Relaxed structures from a DFT study of the Ta-terminated rock-salt TaN(111) / C54 TiSi2(001) junction

They can include metastable forms and reference structures, such as a clean host or a free molecule. Learned potentials proposed many of the starting structures, and made any amorphous part.

The stack (28 N, 30 Si, 28 Ta and 15 Ti atoms), relaxed in r2SCAN under constraints:
101
Lattice="8.2451 0 0 -4.141 7.1297 0 0 0 33" pbc="T T F"
N 1.765 0.355 6.5
N 7.063 1.373 6.5
N 4.116 2.392 6.5
N 1.168 3.411 6.5
N -1.779 4.429 6.5
N 3.519 5.448 6.5
N 0.572 6.466 6.5
Ta 3.531 0.693 7.766
Ta 0.584 1.711 7.766
Ta 5.882 2.73 7.766
Ta 2.934 3.748 7.766
Ta -0.013 4.767 7.766
Ta -2.96 5.785 7.766
Ta 2.338 6.804 7.766
N -0.001 0.012 9.032
N 5.297 1.03 9.032
N 2.35 2.049 9.032
N -0.597 3.067 9.032
N 4.7 4.086 9.032
N 1.753 5.104 9.032
N -1.194 6.123 9.032
Ta 3.975 2.553 10.335
Ta 1.291 3.427 10.332
Ta 3.539 5.299 10.333
Ta 1.83 0.25 10.387
Ta -1.841 4.484 10.351
Ta 0.45 6.474 10.426
Ta 7.067 1.463 10.494
N 2.36 6.735 11.455
N 0.777 1.747 11.583
N -0.004 4.669 11.646
N 3.488 0.895 11.657
N 5.705 2.769 11.683
N -3.087 5.749 11.744
N 2.868 3.803 11.82
Ta -1.19 6.178 12.717
Ta 8.122 0.189 12.796
Ta 5.289 0.884 12.844
Ta -0.652 2.934 12.759
Ta 1.668 5.295 12.958
Ta 2.342 2.096 13.111
Ta 4.583 4.046 13.108
N 1.705 0.312 14.097
N 1.076 3.52 14.088
N -1.809 4.482 14.077
N 3.5 5.607 14.058
N 6.887 1.31 14.214
N 4.214 2.225 14.208
N 0.346 6.53 14.261
Ta 0.443 1.801 15.344
Ta 2.991 3.737 15.314
Ta -3.085 5.877 15.414
Ta 2.172 6.679 15.445
Ta 5.903 2.795 15.487
Ta -0.094 4.717 15.483
Ta 3.328 0.759 15.576
Si 0.998 0.555 17.535
Si 3.547 5.437 17.547
Si -0.585 3.102 17.553
Si 4.661 3.113 17.646
Ti 2.038 3.015 17.744
Si 0.827 5.668 17.687
Ti 6.268 0.852 17.781
Ti -1.873 5.429 17.773
Si 3.555 0.768 18.042
Ti 0.104 1.892 19.772
Ti 4.206 4.302 19.837
Si 1.472 4.356 19.825
Si 2.844 6.616 19.833
Si 5.584 1.969 19.91
Si -1.293 4.212 19.882
Si -2.626 6.659 19.884
Si 2.798 1.944 19.967
Ti 0.119 6.634 19.964
Ti 4.224 1.913 22.038
Si 6.967 1.875 21.986
Si 1.456 1.953 22.014
Si 2.814 4.241 21.993
Ti 0.107 4.297 22.012
Si 5.616 4.329 21.998
Si -1.312 6.63 22.033
Si 1.528 6.716 22.031
Ti 4.214 6.662 22.011
Ti 2.167 0.722 24.16
Si 4.898 0.692 24.16
Si 7.681 0.752 24.16
Si 0.769 3.068 24.16
Si 3.552 3.129 24.16
Ti 6.283 3.098 24.16
Si 4.885 5.445 24.16
Si -0.577 5.505 24.16
Ti 2.154 5.475 24.16
Si 0.775 0.692 26.292
Ti 6.289 0.722 26.292
Si 3.558 0.752 26.292
Si -0.57 3.129 26.292
Ti 2.161 3.098 26.292
Si 4.892 3.068 26.292
Si 0.763 5.445 26.292
Ti -1.968 5.475 26.292
Si 3.546 5.505 26.292

The stack (28 N, 30 Si, 28 Ta and 15 Ti atoms), relaxed in r2SCAN under constraints:
101
Lattice="8.2451 0 0 -4.141 7.1297 0 0 0 33" pbc="T T F"
N 1.765 0.355 6.5
N 7.063 1.373 6.5
N 4.116 2.392 6.5
N 1.168 3.411 6.5
N -1.779 4.429 6.5
N 3.519 5.448 6.5
N 0.572 6.466 6.5
Ta 3.531 0.693 7.766
Ta 0.584 1.711 7.766
Ta 5.882 2.73 7.766
Ta 2.934 3.748 7.766
Ta -0.013 4.767 7.766
Ta -2.96 5.785 7.766
Ta 2.338 6.804 7.766
N -0.001 0.012 9.032
N 5.297 1.03 9.032
N 2.35 2.049 9.032
N -0.597 3.067 9.032
N 4.7 4.086 9.032
N 1.753 5.104 9.032
N -1.194 6.123 9.032
Ta -1.639 4.485 10.348
Ta 0.559 6.279 10.333
Ta 1.681 0.318 10.4
Ta 7.146 1.233 10.394
Ta 1.053 3.546 10.354
Ta 3.438 5.519 10.365
Ta 4.101 2.478 10.497
N 3.591 0.663 11.423
N 5.995 2.71 11.521
N -3.02 5.621 11.631
N 0.571 1.884 11.679
N 2.796 3.835 11.7
N 2.179 6.787 11.743
N -0.053 4.776 11.853
Ta -0.002 0.043 12.739
Ta 2.409 1.974 12.822
Ta -1.326 6.32 12.819
Ta 5.121 1.173 12.891
Ta 4.677 3.927 12.854
Ta -0.747 3.056 13.029
Ta 1.652 5.166 13.158
N 3.557 5.441 14.011
N 6.923 1.223 14.121
N 1.183 3.336 14.108
N -1.879 4.585 14.121
N 1.701 0.408 14.198
N 0.373 6.579 14.188
N 4.024 2.318 14.321
Ta 0.435 1.767 15.377
Ta 2.954 3.762 15.356
Ta -3.111 5.863 15.432
Ta 2.215 6.725 15.411
Ta 5.905 2.793 15.453
Ta -0.082 4.724 15.455
Ta 3.431 0.676 15.635
Si 0.967 0.517 17.568
Si -0.625 3.102 17.57
Si 4.654 3.109 17.622
Si 3.49 5.412 17.564
Si 0.824 5.671 17.659
Ti 6.261 0.822 17.779
Ti 2.021 2.98 17.764
Ti -1.893 5.41 17.795
Si 3.539 0.745 18.085
Ti 0.075 1.855 19.791
Si 1.451 4.326 19.849
Ti 4.19 4.265 19.848
Si 2.819 6.578 19.848
Si 5.564 1.937 19.917
Si -1.312 4.178 19.892
Si -2.64 6.629 19.908
Si 2.776 1.921 19.991
Ti 0.105 6.59 19.981
Si 6.94 1.833 21.999
Si 1.429 1.913 22.033
Si 2.792 4.202 22.004
Ti 0.084 4.257 22.03
Si 5.593 4.288 22.012
Si -1.332 6.59 22.048
Ti 4.193 6.624 22.027
Si 1.506 6.677 22.05
Ti 4.205 1.876 22.055
Ti 2.144 0.683 24.176
Si 4.875 0.653 24.176
Si 7.658 0.713 24.176
Si 0.746 3.029 24.176
Si 3.529 3.09 24.176
Ti 6.26 3.059 24.176
Ti 2.132 5.436 24.176
Si 4.863 5.406 24.176
Si -0.599 5.466 24.176
Si 0.752 0.653 26.307
Si 3.535 0.713 26.307
Ti 6.266 0.683 26.307
Si 4.869 3.029 26.307
Si -0.593 3.09 26.307
Ti 2.138 3.059 26.307
Ti -1.991 5.436 26.307
Si 0.74 5.406 26.307
Si 3.523 5.466 26.307

The stack (28 N, 30 Si, 28 Ta and 15 Ti atoms), relaxed in r2SCAN under constraints:
101
Lattice="8.2451 0 0 -4.141 7.1297 0 0 0 33" pbc="T T F"
N 1.765 0.355 6.5
N 7.063 1.373 6.5
N 4.116 2.392 6.5
N 1.168 3.411 6.5
N -1.779 4.429 6.5
N 3.519 5.448 6.5
N 0.572 6.466 6.5
Ta 3.531 0.693 7.766
Ta 0.584 1.711 7.766
Ta 5.882 2.73 7.766
Ta 2.934 3.748 7.766
Ta -0.013 4.767 7.766
Ta -2.96 5.785 7.766
Ta 2.338 6.804 7.766
N -0.001 0.012 9.032
N 5.297 1.03 9.032
N 2.35 2.049 9.032
N -0.597 3.067 9.032
N 4.7 4.086 9.032
N 1.753 5.104 9.032
N -1.194 6.123 9.032
Ta 1.798 0.226 10.326
Ta -1.649 4.512 10.34
Ta 0.445 6.473 10.339
Ta 7.074 1.37 10.417
Ta 4.143 2.222 10.447
Ta 1.02 3.455 10.415
Ta 3.598 5.568 10.447
N 2.944 3.737 11.391
N 0.766 1.66 11.607
N 5.848 2.891 11.582
N 2.187 6.723 11.628
N 3.429 0.608 11.78
N -0.03 4.886 11.802
N -2.85 5.718 11.765
Ta 8.183 0.024 12.729
Ta -0.574 2.987 12.72
Ta 5.319 1.101 12.768
Ta 2.414 2.195 12.923
Ta 4.544 4.034 12.908
Ta 1.861 4.976 12.898
Ta -1.207 6.159 13.185
N 1.647 0.464 14.129
N 7.083 1.388 14.135
N -1.778 4.377 14.111
N 0.688 6.462 14.074
N 4.254 2.268 14.215
N 1.047 3.345 14.18
N 3.455 5.554 14.169
Ta 2.986 3.664 15.322
Ta 3.514 0.592 15.41
Ta -3.069 5.791 15.359
Ta 5.964 2.838 15.472
Ta 0.053 4.801 15.473
Ta 2.265 6.83 15.528
Ta 0.56 1.674 15.594
Si 4.622 4.092 17.518
Si 3.175 1.896 17.568
Si -0.78 3.684 17.6
Si 0.547 6.405 17.59
Si 3.597 6.481 17.618
Ti 6.062 1.525 17.79
Ti 1.837 4.115 17.763
Ti -2.054 6.55 17.767
Si 0.632 1.65 18.074
Ti 4.016 0.524 19.806
Si 5.385 2.931 19.84
Si -1.497 5.179 19.831
Ti 4.021 5.248 19.826
Si 6.78 0.439 19.93
Si 2.592 2.886 19.892
Si 1.275 5.327 19.877
Si 1.326 0.463 19.997
Ti -0.142 2.915 19.974
Si 2.666 0.465 22.036
Si 5.398 0.543 22.003
Si -1.554 2.832 22.038
Si 1.29 2.916 22.042
Ti 4.008 2.886 22.02
Ti -0.126 5.249 22.018
Si 2.617 5.221 22.001
Si -2.832 5.304 21.986
Ti -0.106 0.506 22.056
Si -0.779 1.726 24.17
Ti 1.952 1.696 24.17
Si 4.683 1.665 24.17
Si 0.554 4.042 24.17
Ti -2.177 4.072 24.17
Si 3.337 4.102 24.17
Si -3.574 6.419 24.17
Ti 1.94 6.449 24.17
Si -0.791 6.479 24.17
Si 0.56 1.665 26.302
Si 3.344 1.726 26.302
Ti 6.074 1.696 26.302
Si 4.677 4.042 26.302
Si -0.785 4.102 26.302
Ti 1.946 4.072 26.302
Ti -2.183 6.449 26.302
Si 0.548 6.419 26.302
Si 3.331 6.479 26.302

One of the parted halves (28 N and 28 Ta atoms), relaxed in r2SCAN with the first 21 atoms held:
56
Lattice="8.2451 0 0 -4.141 7.1297 0 0 0 33" pbc="T T F"
N 1.765 0.355 6.5
N 7.063 1.373 6.5
N 4.116 2.392 6.5
N 1.168 3.411 6.5
N -1.779 4.429 6.5
N 3.519 5.448 6.5
N 0.572 6.466 6.5
Ta 3.531 0.693 7.766
Ta 0.584 1.711 7.766
Ta 5.882 2.73 7.766
Ta 2.934 3.748 7.766
Ta -0.013 4.767 7.766
Ta -2.96 5.785 7.766
Ta 2.338 6.804 7.766
N -0.001 0.012 9.032
N 5.297 1.03 9.032
N 2.35 2.049 9.032
N -0.597 3.067 9.032
N 4.7 4.086 9.032
N 1.753 5.104 9.032
N -1.194 6.123 9.032
Ta 1.063 3.501 10.311
Ta -1.647 4.468 10.311
Ta 0.541 6.318 10.311
Ta 1.693 0.317 10.373
Ta 7.122 1.311 10.374
Ta 3.539 5.527 10.381
Ta 4.116 2.387 10.491
N 3.502 0.473 11.629
N 6.087 2.799 11.627
N 2.766 3.882 11.625
N 0.57 1.834 11.694
N -2.835 5.721 11.699
N 2.226 6.718 11.696
N -0.012 4.759 11.794
Ta 8.242 0 12.736
Ta 5.251 1.136 12.721
Ta 2.474 2.031 12.716
Ta 4.626 3.974 12.717
Ta -0.545 3.134 13.144
Ta 1.662 5.107 13.146
Ta -1.154 6.033 13.144
N 1.772 0.414 14.09
N 6.997 1.33 14.094
N 4.116 2.378 14.144
N 3.583 5.389 14.093
N 1.346 3.224 14.154
N -2.018 4.353 14.154
N 0.633 6.695 14.158
Ta -0.015 4.755 15.314
Ta 3.516 0.685 15.392
Ta 0.53 1.662 15.371
Ta 5.884 2.711 15.39
Ta 2.94 3.748 15.389
Ta -2.969 5.843 15.373
Ta 2.399 6.764 15.369

One of the parted halves (30 Si and 15 Ti atoms), relaxed in r2SCAN with the first 18 atoms held:
45
Lattice="8.2451 0 0 -4.141 7.1297 0 0 0 33" pbc="T T F"
Si -0.779 1.726 24.17
Ti 1.952 1.696 24.17
Si 4.683 1.665 24.17
Si 0.554 4.042 24.17
Ti -2.177 4.072 24.17
Si 3.337 4.102 24.17
Si -3.574 6.419 24.17
Ti 1.94 6.449 24.17
Si -0.791 6.479 24.17
Si 0.56 1.665 26.302
Si 3.344 1.726 26.302
Ti 6.074 1.696 26.302
Si 4.677 4.042 26.302
Si -0.785 4.102 26.302
Ti 1.946 4.072 26.302
Ti -2.183 6.449 26.302
Si 0.548 6.419 26.302
Si 3.331 6.479 26.302
Si 0.606 1.6 17.767
Ti 6.075 1.696 17.765
Si 3.303 1.783 17.763
Si 4.725 3.961 17.77
Ti 1.947 4.072 17.769
Si -0.823 4.172 17.763
Ti -2.185 6.448 17.768
Si 0.584 6.358 17.761
Si 3.281 6.558 17.771
Si 1.286 0.536 19.904
Ti 4.015 0.506 19.869
Si 6.744 0.481 19.906
Ti -0.111 2.885 19.865
Si 2.619 2.853 19.902
Si 5.405 2.91 19.905
Si -1.511 5.229 19.902
Si 1.273 5.293 19.901
Ti 4.003 5.26 19.861
Ti -0.106 0.508 22.034
Si 2.626 0.464 22.03
Si 5.405 0.549 22.03
Si -1.5 2.842 22.029
Si 1.278 2.927 22.028
Ti 4.01 2.883 22.034
Si 2.615 5.218 22.027
Si -2.853 5.302 22.027
Ti -0.119 5.261 22.034
